Relaxed crystal structures

AgTe3 (P4/mmm), relaxed in r2SCAN+rVV10:
{"group": "P4/mmm", "cell": {"a": 4.326, "c": 6.027}, "sites": [["Te", "1a", 0, 0, 0], ["Ag", "1d", 0.5, 0.5, 0.5], ["Te", "1b", 0, 0, 0.5], ["Te", "1c", 0.5, 0.5, 0]]}

SrLaSbTe (P4/mmm), relaxed in r2SCAN+rVV10:
{"group": "P4/mmm", "cell": {"a": 4.647, "c": 6.621}, "sites": [["La", "1a", 0, 0, 0], ["Sr", "1d", 0.5, 0.5, 0.5], ["Te", "1b", 0, 0, 0.5], ["Sb", "1c", 0.5, 0.5, 0]]}

MnGeTe2 (P4/mmm), relaxed in r2SCAN+rVV10:
{"group": "P4/mmm", "cell": {"a": 4.15, "c": 5.844}, "sites": [["Ge", "1a", 0, 0, 0], ["Mn", "1d", 0.5, 0.5, 0.5], ["Te", "1b", 0, 0, 0.5], ["Te", "1c", 0.5, 0.5, 0]]}

CrGeTe2 (P4/mmm), relaxed in HSE06:
{"group": "P4/mmm", "cell": {"a": 4.133, "c": 5.795}, "sites": [["Ge", "1a", 0, 0, 0], ["Cr", "1d", 0.5, 0.5, 0.5], ["Te", "1b", 0, 0, 0.5], ["Te", "1c", 0.5, 0.5, 0]]}

AgAuTe2 (P4/mmm), relaxed in r2SCAN+rVV10:
{"group": "P4/mmm", "cell": {"a": 4.072, "c": 5.758}, "sites": [["Au", "1a", 0, 0, 0], ["Ag", "1d", 0.5, 0.5, 0.5], ["Te", "1b", 0, 0, 0.5], ["Te", "1c", 0.5, 0.5, 0]]}

PdAuTe2 (P4/mmm), relaxed in r2SCAN+rVV10:
{"group": "P4/mmm", "cell": {"a": 3.905, "c": 6.071}, "sites": [["Au", "1a", 0, 0, 0], ["Pd", "1b", 0, 0, 0.5], ["Te", "1c", 0.5, 0.5, 0], ["Te", "1d", 0.5, 0.5, 0.5]]}
